Relaxed point defects in RaLu2Se4 (Pnma)

Each is one defect in a periodic cell, named by the atoms that it adds and removes. Nearby atoms may have rearranged, and its site needn't be the most stable one. Unless it was free, the lattice is the bulk crystal's, which may come from another functional.

One Se vacancy (Lu24Ra12Se47, charge +2), relaxed in r2SCAN:
83
Lattice="0 -12.4385 0 -12.8555 0 0 0 0 -15.0345" pbc="T T T"
Se -4.871 -11.403 -14.714
Se -4.868 -7.251 -14.712
Se -4.868 -3.115 -14.712
Se -1.058 -11.403 -13.92
Se -1.044 -7.261 -13.846
Se -1.043 -3.103 -13.846
Lu -7.423 -11.402 -13.563
Lu -7.419 -7.24 -13.548
Lu -7.419 -3.124 -13.548
Lu -12.049 -9.346 -13.433
Lu -12.038 -5.181 -13.385
Lu -12.048 -1.018 -13.434
Se -10.197 -11.402 -12.754
Se -10.204 -7.267 -12.75
Se -10.203 -3.099 -12.751
Ra -3.357 -9.319 -12.594
Ra -3.357 -1.049 -12.592
Ra -3.346 -5.184 -12.536
Se -6.751 -9.322 -11.791
Se -6.73 -5.181 -11.771
Se -6.751 -1.042 -11.79
Se -0.263 -9.398 -10.729
Se -0.297 -5.181 -10.745
Se -0.264 -0.965 -10.729
Ra -9.724 -9.294 -10.099
Ra -9.726 -1.074 -10.099
Ra -9.758 -5.182 -10.016
Se -3.902 -11.402 -9.885
Se -3.768 -7.29 -9.78
Se -3.768 -3.079 -9.779
Lu -5.688 -9.292 -9.154
Lu -5.687 -1.075 -9.154
Lu -1.326 -11.401 -9.149
Lu -5.604 -5.184 -9.149
Lu -0.991 -7.268 -9.018
Lu -0.992 -3.093 -9.018
Se -7.496 -7.24 -8.652
Se -7.495 -3.126 -8.652
Se -7.591 -11.403 -8.637
Se -11.279 -7.303 -7.844
Se -11.282 -3.063 -7.842
Se -1.388 -9.434 -7.182
Se -1.524 -5.181 -7.189
Se -1.387 -0.931 -7.181
Se -5.376 -9.337 -6.414
Se -5.372 -5.184 -6.394
Se -5.377 -1.028 -6.414
Lu -11.809 -5.185 -6.071
Lu -7.22 -11.402 -5.888
Lu -7.232 -7.243 -5.891
Lu -7.231 -3.123 -5.891
Lu -11.856 -9.116 -5.8
Lu -11.856 -1.249 -5.798
Se -9.11 -9.346 -5.27
Se -9.111 -1.02 -5.269
Se -9.073 -5.182 -5.219
Ra -3.101 -7.265 -5.051
Ra -3.104 -3.1 -5.052
Ra -3.095 -11.402 -5.017
Se -12.464 -11.401 -4.337
Se -12.567 -7.142 -4.2
Se -12.568 -3.226 -4.203
Se -6.119 -11.403 -3.272
Se -6.118 -7.263 -3.278
Se -6.118 -3.106 -3.277
Ra -9.503 -11.401 -2.465
Ra -9.507 -7.241 -2.447
Ra -9.507 -3.123 -2.446
Se -2.634 -9.331 -2.314
Se -2.662 -5.183 -2.311
Se -2.635 -1.036 -2.315
Lu -0.798 -11.405 -1.636
Lu -0.854 -7.244 -1.555
Lu -0.852 -3.125 -1.557
Lu -5.417 -9.328 -1.514
Lu -5.42 -5.184 -1.516
Lu -5.417 -1.039 -1.515
Se -11.82 -9.317 -1.152
Se -11.819 -1.051 -1.152
Se -11.826 -5.184 -1.095
Se -7.968 -9.322 -0.343
Se -7.972 -5.182 -0.344
Se -7.967 -1.043 -0.344

One Ra vacancy (Lu24Ra11Se48, charge -2), relaxed in r2SCAN:
83
Lattice="0 -12.4385 0 -12.8555 0 0 0 0 -15.0345" pbc="T T T"
Se -4.902 -11.403 -14.672
Se -4.892 -7.25 -14.682
Se -4.895 -3.12 -14.685
Se -1.053 -11.404 -13.954
Se -1.044 -7.245 -13.894
Se -1.042 -3.121 -13.896
Lu -7.448 -11.404 -13.531
Lu -7.44 -7.253 -13.54
Lu -7.441 -3.116 -13.538
Lu -12.063 -9.343 -13.423
Lu -12.051 -5.183 -13.394
Lu -12.061 -1.021 -13.421
Se -10.214 -11.402 -12.734
Se -10.212 -7.262 -12.741
Se -10.212 -3.106 -12.74
Ra -3.329 -9.334 -12.576
Ra -3.332 -1.038 -12.573
Ra -3.34 -5.185 -12.546
Se -6.755 -9.324 -11.778
Se -6.75 -5.184 -11.775
Se -6.757 -1.042 -11.778
Se -0.316 -9.337 -10.795
Se -0.316 -5.184 -10.763
Se -0.316 -1.029 -10.793
Ra -9.771 -9.328 -9.998
Ra -9.772 -5.183 -10.007
Ra -9.771 -1.039 -10
Se -3.793 -11.401 -9.867
Se -3.788 -7.26 -9.833
Se -3.788 -3.112 -9.831
Lu -5.624 -9.342 -9.124
Lu -5.615 -5.185 -9.121
Lu -5.62 -1.026 -9.127
Lu -1.041 -11.402 -8.973
Lu -1.009 -7.28 -8.985
Lu -1.008 -3.086 -8.986
Se -7.484 -7.245 -8.674
Se -7.48 -3.121 -8.67
Se -7.489 -11.405 -8.647
Se -11.298 -11.403 -7.885
Se -11.291 -7.247 -7.862
Se -11.292 -3.12 -7.862
Se -1.542 -9.341 -7.198
Se -1.564 -5.183 -7.151
Se -1.54 -1.026 -7.198
Se -5.361 -9.332 -6.408
Se -5.342 -5.181 -6.37
Se -5.366 -1.034 -6.41
Lu -11.868 -9.354 -6.028
Lu -11.857 -5.183 -6.018
Lu -11.866 -1.013 -6.028
Lu -7.122 -11.398 -5.866
Lu -7.198 -7.282 -5.918
Lu -7.202 -3.083 -5.912
Se -9.065 -9.329 -5.254
Se -9.062 -1.031 -5.254
Se -9.061 -5.186 -5.237
Ra -3.075 -7.453 -5.006
Ra -3.075 -2.914 -5.004
Se -12.485 -11.403 -4.27
Se -12.528 -7.267 -4.259
Se -12.528 -3.1 -4.26
Se -6.113 -7.262 -3.255
Se -6.113 -3.109 -3.251
Se -6.156 -11.403 -3.223
Ra -9.523 -11.402 -2.513
Ra -9.518 -7.268 -2.51
Ra -9.517 -3.096 -2.512
Se -2.638 -5.188 -2.319
Se -2.651 -9.294 -2.17
Se -2.651 -1.075 -2.167
Lu -0.863 -11.405 -1.745
Lu -0.806 -7.268 -1.62
Lu -0.81 -3.106 -1.622
Lu -5.416 -9.351 -1.516
Lu -5.399 -5.187 -1.51
Lu -5.416 -1.016 -1.516
Se -11.801 -9.333 -1.138
Se -11.79 -5.184 -1.117
Se -11.804 -1.039 -1.137
Se -7.977 -5.184 -0.358
Se -7.984 -9.325 -0.332
Se -7.984 -1.044 -0.333

One Lu vacancy (Lu23Ra12Se48, charge -3), relaxed in r2SCAN:
83
Lattice="0 -12.4385 0 -12.8555 0 0 0 0 -15.0345" pbc="T T T"
Se -4.864 -7.257 -14.668
Se -4.866 -3.107 -14.67
Se -4.859 -11.402 -14.614
Se -1.06 -11.401 -13.926
Se -1.049 -7.261 -13.903
Se -1.047 -3.099 -13.904
Lu -7.435 -11.399 -13.532
Lu -7.425 -7.273 -13.546
Lu -7.425 -3.092 -13.545
Lu -12.053 -9.342 -13.424
Lu -12.055 -5.178 -13.398
Lu -12.051 -1.016 -13.423
Se -10.214 -11.4 -12.722
Se -10.217 -7.263 -12.744
Se -10.218 -3.099 -12.744
Ra -3.343 -9.329 -12.511
Ra -3.346 -5.182 -12.539
Ra -3.345 -1.04 -12.509
Se -6.735 -9.305 -11.798
Se -6.755 -5.183 -11.783
Se -6.736 -1.056 -11.801
Se -0.305 -9.341 -10.783
Se -0.327 -5.181 -10.784
Se -0.305 -1.025 -10.783
Ra -9.72 -9.356 -9.961
Ra -9.766 -5.182 -10.006
Ra -9.72 -1.012 -9.962
Se -3.759 -11.402 -9.799
Se -3.795 -7.255 -9.843
Se -3.796 -3.116 -9.841
Lu -5.673 -9.392 -9.055
Lu -5.625 -5.186 -9.116
Lu -5.669 -0.98 -9.06
Lu -0.994 -11.403 -8.983
Lu -1.037 -7.272 -9.022
Lu -1.038 -3.092 -9.021
Se -7.474 -11.405 -8.703
Se -7.499 -7.24 -8.669
Se -7.494 -3.126 -8.665
Se -11.334 -7.242 -7.888
Se -11.336 -3.123 -7.891
Se -11.301 -11.403 -7.846
Se -1.539 -9.321 -7.178
Se -1.542 -5.182 -7.194
Se -1.538 -1.045 -7.176
Se -5.316 -9.206 -6.403
Se -5.412 -5.18 -6.372
Se -5.321 -1.159 -6.406
Lu -11.807 -9.309 -5.991
Lu -11.812 -5.181 -6.018
Lu -11.806 -1.058 -5.991
Lu -7.232 -7.337 -5.895
Lu -7.238 -3.027 -5.89
Se -9.187 -9.159 -5.194
Se -9.067 -5.186 -5.224
Se -9.189 -1.201 -5.191
Ra -3.289 -11.401 -5.114
Ra -3.117 -7.242 -5.045
Ra -3.116 -3.121 -5.046
Se -12.578 -11.403 -4.284
Se -12.593 -7.22 -4.259
Se -12.596 -3.143 -4.259
Se -6.016 -11.399 -3.177
Se -6.107 -7.254 -3.223
Se -6.105 -3.114 -3.222
Ra -9.347 -11.4 -2.787
Ra -9.526 -7.246 -2.506
Ra -9.525 -3.115 -2.508
Se -2.628 -9.335 -2.29
Se -2.628 -1.029 -2.293
Se -2.642 -5.184 -2.243
Lu -0.768 -11.403 -1.672
Lu -0.797 -7.28 -1.635
Lu -0.799 -3.087 -1.637
Lu -5.408 -9.369 -1.494
Lu -5.418 -5.184 -1.488
Lu -5.408 -0.993 -1.498
Se -11.765 -9.346 -1.146
Se -11.815 -5.181 -1.115
Se -11.767 -1.022 -1.146
Se -7.983 -9.342 -0.354
Se -7.98 -1.022 -0.353
Se -7.975 -5.182 -0.332

One Lu vacancy (Lu23Ra12Se48, charge -2, atomic moments summing to 0.6 μB), relaxed in r2SCAN:
83
Lattice="0 -12.4385 0 -12.8555 0 0 0 0 -15.0345" pbc="T T T"
Se -4.876 -7.266 -14.659
Se -4.877 -3.1 -14.661
Se -4.866 -11.403 -14.615
Se -1.05 -11.402 -13.929
Se -1.044 -7.266 -13.903
Se -1.044 -3.096 -13.904
Lu -7.449 -11.402 -13.551
Lu -7.433 -7.273 -13.533
Lu -7.434 -3.092 -13.532
Lu -12.047 -9.343 -13.429
Lu -12.056 -5.179 -13.403
Lu -12.046 -1.018 -13.428
Se -10.212 -11.401 -12.708
Se -10.215 -7.261 -12.737
Se -10.214 -3.102 -12.738
Ra -3.338 -5.183 -12.563
Ra -3.335 -9.333 -12.525
Ra -3.335 -1.035 -12.523
Se -6.755 -9.348 -11.759
Se -6.754 -5.181 -11.779
Se -6.755 -1.017 -11.757
Se -0.314 -9.339 -10.784
Se -0.326 -5.181 -10.785
Se -0.313 -1.027 -10.784
Ra -9.771 -9.324 -9.969
Ra -9.769 -5.18 -10.003
Ra -9.769 -1.038 -9.969
Se -3.772 -7.218 -9.854
Se -3.775 -3.143 -9.853
Se -3.755 -11.4 -9.8
Lu -5.574 -9.296 -9.075
Lu -5.634 -5.18 -9.119
Lu -5.575 -1.062 -9.071
Lu -0.993 -11.402 -8.987
Lu -1.02 -7.266 -9.017
Lu -1.023 -3.1 -9.017
Se -7.374 -11.396 -8.767
Se -7.493 -7.249 -8.668
Se -7.492 -3.11 -8.663
Se -11.286 -11.404 -7.853
Se -11.329 -7.236 -7.881
Se -11.331 -3.127 -7.883
Se -1.546 -9.321 -7.179
Se -1.555 -5.183 -7.19
Se -1.548 -1.043 -7.177
Se -5.375 -9.246 -6.414
Se -5.417 -5.185 -6.375
Se -5.363 -1.119 -6.413
Lu -11.81 -9.307 -5.991
Lu -11.832 -5.181 -6.012
Lu -11.81 -1.057 -5.992
Lu -7.265 -7.316 -5.884
Lu -7.261 -3.044 -5.88
Se -9.188 -9.168 -5.203
Se -9.082 -5.181 -5.226
Se -9.189 -1.202 -5.199
Ra -3.259 -11.402 -5.091
Ra -3.123 -7.25 -5.04
Ra -3.123 -3.112 -5.041
Se -12.578 -11.402 -4.289
Se -12.6 -7.229 -4.261
Se -12.603 -3.137 -4.261
Se -6.013 -11.403 -3.184
Se -6.106 -7.255 -3.226
Se -6.105 -3.119 -3.222
Ra -9.349 -11.402 -2.785
Ra -9.526 -7.247 -2.506
Ra -9.526 -3.118 -2.502
Se -2.63 -9.333 -2.29
Se -2.631 -1.033 -2.29
Se -2.651 -5.183 -2.243
Lu -0.768 -11.405 -1.674
Lu -0.8 -7.279 -1.633
Lu -0.8 -3.089 -1.634
Lu -5.403 -9.37 -1.495
Lu -5.418 -5.186 -1.485
Lu -5.402 -0.996 -1.497
Se -11.768 -9.346 -1.149
Se -11.815 -5.183 -1.118
Se -11.768 -1.021 -1.148
Se -7.98 -9.339 -0.344
Se -7.974 -5.184 -0.312
Se -7.978 -1.029 -0.346

One interstitial Se atom (Lu24Ra12Se49, charge -2), relaxed in r2SCAN:
85
Lattice="0 -12.4385 0 -12.8555 0 0 0 0 -15.0345" pbc="T T T"
Se -4.905 -11.375 -14.752
Se -4.905 -7.286 -14.751
Se -4.819 -3.113 -14.822
Se -1.044 -11.389 -13.954
Se -1.045 -7.268 -13.952
Se -1.058 -3.11 -13.944
Lu -7.507 -11.359 -13.636
Lu -7.506 -7.298 -13.636
Lu -12.068 -9.328 -13.453
Lu -12.048 -5.158 -13.416
Lu -12.048 -1.059 -13.417
Lu -7.177 -3.11 -13.265
Se -10.271 -11.384 -12.801
Se -10.272 -7.272 -12.805
Se -10.187 -3.109 -12.751
Ra -3.323 -5.268 -12.684
Ra -3.323 -0.955 -12.691
Ra -3.357 -9.332 -12.566
Se -6.746 -9.33 -11.847
Se -7.023 -5.499 -11.757
Se -7.029 -0.724 -11.758
Se -5.072 -3.108 -11.245
Se -0.315 -9.33 -10.804
Se -0.37 -5.153 -10.783
Se -0.368 -1.068 -10.784
Ra -9.722 -9.329 -10.054
Ra -9.812 -5.202 -10.01
Ra -9.812 -1.018 -10.008
Se -3.77 -11.424 -9.855
Se -3.772 -7.239 -9.853
Lu -5.587 -5.037 -9.251
Lu -5.585 -1.184 -9.252
Lu -5.636 -9.331 -9.19
Lu -1.014 -11.4 -9.036
Lu -1.015 -7.261 -9.035
Lu -1.003 -3.111 -8.91
Se -7.466 -11.402 -8.671
Se -7.466 -7.258 -8.672
Se -7.59 -3.111 -8.624
Se -3.654 -3.112 -8.521
Se -11.279 -11.376 -7.886
Se -11.28 -7.282 -7.886
Se -11.285 -3.11 -7.819
Se -1.547 -9.331 -7.188
Se -1.431 -5.294 -7.108
Se -1.431 -0.928 -7.109
Se -5.371 -9.33 -6.424
Se -5.442 -5.238 -6.389
Se -5.442 -0.984 -6.39
Lu -11.831 -9.33 -6.048
Lu -11.786 -5.205 -6.002
Lu -11.786 -1.015 -6.002
Lu -7.247 -11.388 -5.941
Lu -7.247 -7.273 -5.942
Lu -7.222 -3.111 -5.908
Se -9.09 -9.33 -5.203
Se -9.057 -5.188 -5.2
Ra -3.112 -3.11 -5.177
Se -9.057 -1.032 -5.199
Ra -3.114 -11.406 -5.063
Ra -3.113 -7.255 -5.062
Se -12.516 -11.382 -4.263
Se -12.516 -7.278 -4.264
Se -12.516 -3.109 -4.271
Se -6.118 -11.394 -3.293
Se -6.12 -7.27 -3.292
Se -6.114 -3.112 -3.295
Ra -9.512 -11.434 -2.504
Ra -9.513 -7.222 -2.504
Ra -9.486 -3.109 -2.445
Se -2.639 -9.331 -2.333
Se -2.641 -5.192 -2.336
Se -2.642 -1.03 -2.334
Lu -0.797 -11.409 -1.665
Lu -0.798 -7.258 -1.665
Lu -0.814 -3.112 -1.678
Lu -5.423 -9.331 -1.558
Lu -5.447 -5.187 -1.544
Lu -5.448 -1.037 -1.543
Se -11.798 -9.331 -1.173
Se -11.809 -5.179 -1.144
Se -11.806 -1.044 -1.144
Se -8.014 -9.329 -0.461
Se -7.949 -5.137 -0.33
Se -7.949 -1.083 -0.33

One interstitial Se atom (Lu24Ra12Se49, charge -1, atomic moments summing to 0.6 μB), relaxed in r2SCAN:
85
Lattice="0 -12.4385 0 -12.8555 0 0 0 0 -15.0345" pbc="T T T"
Se -4.924 -11.372 -14.755
Se -4.922 -7.289 -14.755
Se -4.888 -3.112 -14.771
Se -1.041 -11.38 -13.949
Se -1.04 -7.278 -13.949
Se -1.061 -3.11 -13.941
Lu -7.498 -11.373 -13.607
Lu -7.497 -7.285 -13.608
Lu -7.38 -3.11 -13.478
Lu -12.055 -9.328 -13.443
Lu -12.058 -5.172 -13.423
Lu -12.059 -1.044 -13.424
Se -10.253 -11.392 -12.778
Se -10.253 -7.266 -12.779
Se -10.221 -3.109 -12.769
Ra -3.327 -5.286 -12.727
Ra -3.327 -0.938 -12.732
Ra -3.356 -9.331 -12.572
Se -6.756 -9.328 -11.834
Se -6.944 -5.335 -11.818
Se -6.946 -0.885 -11.816
Se -4.775 -3.109 -10.985
Se -0.321 -9.33 -10.803
Se -0.364 -5.152 -10.787
Se -0.362 -1.069 -10.788
Ra -9.742 -9.33 -10.033
Ra -9.787 -5.195 -10.023
Ra -9.787 -1.024 -10.021
Se -3.777 -11.429 -9.858
Se -3.779 -7.233 -9.858
Lu -5.628 -9.331 -9.185
Lu -5.602 -5.093 -9.19
Lu -5.6 -1.127 -9.191
Lu -1.011 -11.404 -9.037
Lu -1.012 -7.256 -9.036
Lu -0.933 -3.11 -8.93
Se -7.467 -11.408 -8.683
Se -7.467 -7.253 -8.684
Se -7.559 -3.11 -8.624
Se -3.648 -3.112 -8.538
Se -11.286 -11.389 -7.888
Se -11.286 -7.27 -7.889
Se -11.262 -3.11 -7.82
Se -1.55 -9.33 -7.197
Se -1.444 -5.264 -7.114
Se -1.443 -0.956 -7.114
Se -5.374 -9.33 -6.427
Se -5.431 -5.234 -6.365
Se -5.431 -0.989 -6.366
Lu -11.838 -9.33 -6.056
Lu -11.793 -5.208 -6.001
Lu -11.793 -1.012 -6.001
Lu -7.249 -11.386 -5.939
Lu -7.249 -7.274 -5.941
Lu -7.227 -3.111 -5.902
Se -9.092 -9.33 -5.228
Se -9.057 -5.191 -5.212
Se -9.058 -1.029 -5.21
Ra -3.106 -11.399 -5.058
Ra -3.106 -7.262 -5.057
Ra -3.101 -3.11 -5.103
Se -12.527 -11.379 -4.269
Se -12.526 -7.281 -4.27
Se -12.526 -3.11 -4.273
Se -6.13 -11.395 -3.296
Se -6.131 -7.267 -3.296
Se -6.118 -3.112 -3.286
Ra -9.529 -11.414 -2.519
Ra -9.528 -7.243 -2.519
Ra -9.518 -3.109 -2.487
Se -2.652 -9.332 -2.322
Se -2.649 -5.192 -2.316
Se -2.65 -1.031 -2.314
Lu -0.799 -11.4 -1.664
Lu -0.801 -7.267 -1.665
Lu -0.808 -3.114 -1.667
Lu -5.442 -9.33 -1.563
Lu -5.446 -5.192 -1.55
Lu -5.447 -1.032 -1.55
Se -11.801 -9.331 -1.164
Se -11.815 -5.185 -1.146
Se -11.813 -1.039 -1.147
Se -8.018 -9.329 -0.427
Se -7.983 -5.166 -0.375
Se -7.982 -1.054 -0.375

One interstitial Ra atom (Lu24Ra13Se48, charge +2), loosely relaxed in r2SCAN:
85
Lattice="0 -12.4385 0 -12.8555 0 0 0 0 -15.0345" pbc="T T T"
Ra -10.228 -3.088 -14.986
Se -4.885 -11.384 -14.715
Se -4.885 -7.239 -14.717
Se -4.767 -3.089 -14.707
Se -1.126 -11.313 -13.911
Se -1.118 -7.305 -13.913
Se -0.878 -3.091 -13.883
Lu -7.421 -11.363 -13.543
Lu -7.42 -7.273 -13.542
Lu -12.042 -9.31 -13.396
Lu -7.132 -3.097 -13.33
Lu -12.208 -5.391 -13.208
Lu -12.219 -0.784 -13.206
Se -10.21 -11.39 -12.732
Se -10.21 -7.24 -12.731
Ra -3.4 -9.313 -12.531
Ra -3.326 -5.179 -12.536
Ra -3.327 -1.008 -12.537
Se -10.172 -3.097 -12.079
Se -6.762 -9.315 -11.775
Se -6.674 -5.253 -11.753
Se -6.676 -0.937 -11.75
Se -0.318 -9.314 -10.773
Se -0.357 -5.193 -10.701
Se -0.361 -0.989 -10.702
Ra -9.764 -9.316 -9.974
Se -3.764 -11.375 -9.817
Se -3.761 -7.258 -9.822
Ra -9.733 -5.256 -9.797
Se -3.773 -3.098 -9.837
Ra -9.731 -0.942 -9.794
Lu -5.587 -9.313 -9.126
Lu -5.563 -5.205 -9.137
Lu -5.566 -0.996 -9.137
Lu -1.039 -11.336 -8.981
Lu -1.039 -7.285 -8.986
Lu -1.049 -3.092 -8.978
Se -7.427 -11.353 -8.653
Se -7.41 -3.1 -8.737
Se -7.43 -7.277 -8.647
Se -11.349 -11.343 -7.823
Se -11.351 -7.288 -7.827
Se -11.357 -3.1 -7.843
Se -1.592 -5.176 -7.174
Se -1.596 -1.011 -7.173
Se -1.574 -9.311 -7.134
Se -5.346 -9.312 -6.374
Se -5.352 -5.188 -6.397
Se -5.351 -1 -6.397
Lu -11.917 -5.2 -6.052
Lu -7.127 -3.092 -6.051
Lu -11.921 -1.002 -6.053
Lu -11.864 -9.312 -5.976
Lu -7.211 -11.347 -5.91
Lu -7.213 -7.281 -5.905
Se -9.063 -5.203 -5.467
Se -9.067 -0.982 -5.47
Se -9.075 -9.314 -5.214
Ra -3.094 -3.095 -5.052
Ra -3.106 -11.39 -5.037
Ra -3.102 -7.237 -5.031
Se -12.554 -3.099 -4.257
Se -12.561 -11.397 -4.248
Se -12.556 -7.233 -4.244
Se -6.142 -11.399 -3.267
Se -6.139 -7.223 -3.261
Se -6.083 -3.091 -3.314
Ra -9.405 -3.093 -3.162
Ra -9.528 -11.391 -2.508
Ra -9.524 -7.227 -2.507
Se -2.715 -9.318 -2.327
Se -2.649 -5.169 -2.306
Se -2.648 -1.015 -2.31
Lu -0.865 -11.311 -1.662
Lu -0.868 -7.32 -1.664
Lu -0.886 -3.09 -1.653
Lu -5.463 -9.311 -1.508
Lu -5.377 -5.169 -1.541
Lu -5.374 -1.007 -1.546
Se -11.916 -0.88 -1.152
Se -11.815 -9.31 -1.127
Se -11.919 -5.311 -1.146
Se -8.018 -9.314 -0.349
Se -7.891 -5.123 -0.331
Se -7.885 -1.06 -0.34

One interstitial Lu atom (Lu25Ra12Se48, charge +3), relaxed in r2SCAN:
85
Lattice="0 -12.4385 0 -12.8555 0 0 0 0 -15.0345" pbc="T T T"
Se -4.789 -11.399 -14.743
Se -4.899 -7.26 -14.708
Se -4.794 -3.124 -14.738
Lu -9.767 -1.057 -14.204
Se -1.215 -11.316 -13.945
Se -1.116 -7.253 -13.936
Se -1.173 -3.164 -13.925
Lu -7.194 -11.229 -13.55
Lu -7.463 -7.271 -13.583
Lu -7.205 -3.305 -13.529
Lu -12.144 -9.244 -13.399
Lu -12.133 -5.255 -13.399
Lu -12.657 -0.983 -13.201
Se -10.246 -7.267 -12.752
Se -10.308 -11.417 -12.728
Se -10.248 -3.145 -12.721
Ra -3.383 -9.286 -12.485
Ra -3.368 -5.225 -12.492
Ra -3.522 -1.044 -12.479
Se -6.934 -1.038 -11.895
Se -6.762 -9.28 -11.76
Se -6.748 -5.262 -11.761
Se -0.336 -9.354 -10.773
Se -0.329 -5.172 -10.772
Se -0.437 -1.047 -10.657
Ra -9.79 -9.321 -9.953
Ra -9.786 -5.217 -9.949
Ra -9.818 -1.045 -9.882
Se -3.836 -11.416 -9.807
Se -3.787 -7.264 -9.763
Se -3.835 -3.113 -9.807
Lu -5.626 -9.329 -9.102
Lu -5.624 -5.203 -9.102
Lu -5.674 -1.047 -9.119
Lu -1.08 -11.368 -8.951
Lu -1.015 -7.264 -9.013
Lu -1.079 -3.165 -8.949
Se -7.5 -11.406 -8.68
Se -7.488 -7.266 -8.652
Se -7.499 -3.125 -8.68
Se -11.353 -11.401 -7.852
Se -11.319 -7.266 -7.851
Se -11.351 -3.131 -7.853
Se -1.558 -9.314 -7.153
Se -1.559 -5.215 -7.15
Se -1.566 -1.046 -7.146
Se -5.378 -9.338 -6.379
Se -5.38 -5.196 -6.378
Se -5.37 -1.048 -6.411
Lu -11.846 -9.329 -6.013
Lu -11.847 -5.202 -6.012
Lu -11.861 -1.051 -6.02
Lu -7.215 -11.416 -5.933
Lu -7.233 -7.271 -5.909
Lu -7.216 -3.119 -5.933
Se -9.069 -9.338 -5.271
Se -9.068 -5.195 -5.271
Se -9.068 -1.045 -5.277
Ra -3.08 -11.399 -5.065
Ra -3.079 -3.128 -5.06
Ra -3.101 -7.264 -5.037
Se -12.524 -7.265 -4.25
Se -12.505 -11.421 -4.231
Se -12.506 -3.111 -4.227
Se -6.052 -11.418 -3.285
Se -6.118 -7.26 -3.269
Se -6.056 -3.108 -3.285
Ra -9.478 -3.169 -2.651
Ra -9.478 -11.352 -2.65
Ra -9.512 -7.261 -2.523
Se -2.627 -9.315 -2.311
Se -2.625 -5.202 -2.304
Se -2.477 -1.04 -2.345
Lu -0.794 -11.292 -1.669
Lu -0.772 -7.259 -1.661
Lu -0.794 -3.221 -1.654
Lu -5.142 -1.047 -1.652
Lu -5.389 -9.308 -1.543
Lu -5.389 -5.21 -1.54
Se -11.769 -9.334 -1.097
Se -11.768 -5.184 -1.1
Se -11.732 -1.037 -0.944
Se -7.692 -1.037 -0.562
Se -7.972 -9.361 -0.374
Se -7.968 -5.167 -0.368

One interstitial Lu atom (Lu25Ra12Se48, charge +2, atomic moments summing to 0.7 μB), loosely relaxed in r2SCAN:
85
Lattice="0 -12.4385 0 -12.8555 0 0 0 0 -15.0345" pbc="T T T"
Se -4.811 -11.399 -14.736
Se -4.882 -7.261 -14.711
Se -4.802 -3.121 -14.738
Lu -9.883 -1.058 -14.094
Se -1.23 -11.243 -13.969
Se -1.21 -3.25 -13.953
Se -1.104 -7.255 -13.933
Lu -7.455 -7.264 -13.584
Lu -7.236 -11.23 -13.525
Lu -7.225 -3.299 -13.521
Lu -12.111 -9.256 -13.41
Lu -12.106 -5.255 -13.405
Lu -12.765 -1.014 -13.283
Se -10.185 -11.298 -12.696
Se -10.219 -7.263 -12.738
Se -10.147 -3.25 -12.685
Ra -3.379 -9.277 -12.491
Ra -3.37 -5.239 -12.495
Ra -3.49 -1.04 -12.49
Se -6.895 -1.041 -11.865
Se -6.735 -9.259 -11.751
Se -6.723 -5.271 -11.75
Se -0.328 -9.347 -10.771
Se -0.325 -5.177 -10.769
Se -0.406 -1.042 -10.66
Ra -9.774 -9.306 -9.943
Ra -9.77 -5.227 -9.937
Ra -9.822 -1.046 -9.907
Se -3.825 -11.413 -9.812
Se -3.786 -7.264 -9.76
Se -3.827 -3.116 -9.815
Lu -5.618 -9.335 -9.098
Lu -5.618 -5.201 -9.099
Lu -5.671 -1.048 -9.14
Lu -1.066 -11.374 -8.96
Lu -1.016 -7.264 -9.012
Lu -1.069 -3.149 -8.962
Se -7.5 -11.403 -8.68
Se -7.478 -7.268 -8.652
Se -7.499 -3.127 -8.683
Se -11.34 -11.398 -7.855
Se -11.342 -3.133 -7.854
Se -11.323 -7.266 -7.848
Se -1.563 -9.316 -7.152
Se -1.562 -5.208 -7.153
Se -1.572 -1.045 -7.143
Se -5.371 -9.337 -6.37
Se -5.37 -5.194 -6.37
Se -5.366 -1.048 -6.41
Lu -11.85 -9.331 -6.013
Lu -11.853 -5.203 -6.013
Lu -11.86 -1.049 -6.027
Lu -7.215 -11.417 -5.931
Lu -7.229 -7.269 -5.909
Lu -7.215 -3.122 -5.934
Se -9.066 -9.336 -5.271
Se -9.067 -5.193 -5.274
Se -9.066 -1.047 -5.277
Ra -3.085 -11.4 -5.055
Ra -3.085 -3.126 -5.053
Ra -3.091 -7.262 -5.038
Se -12.52 -11.416 -4.251
Se -12.526 -7.266 -4.249
Se -12.521 -3.115 -4.248
Se -6.067 -11.416 -3.283
Se -6.11 -7.26 -3.28
Se -6.068 -3.11 -3.284
Ra -9.486 -11.362 -2.634
Ra -9.487 -3.16 -2.637
Ra -9.504 -7.259 -2.531
Se -2.629 -9.316 -2.324
Se -2.629 -5.203 -2.318
Se -2.525 -1.041 -2.337
Lu -0.792 -11.321 -1.668
Lu -0.779 -7.262 -1.653
Lu -0.794 -3.198 -1.658
Lu -5.213 -1.043 -1.617
Lu -5.386 -9.308 -1.541
Lu -5.387 -5.21 -1.539
Se -11.761 -9.333 -1.125
Se -11.763 -5.187 -1.122
Se -11.771 -1.038 -1.01
Se -7.768 -1.043 -0.508
Se -7.964 -9.345 -0.383
Se -7.963 -5.177 -0.381
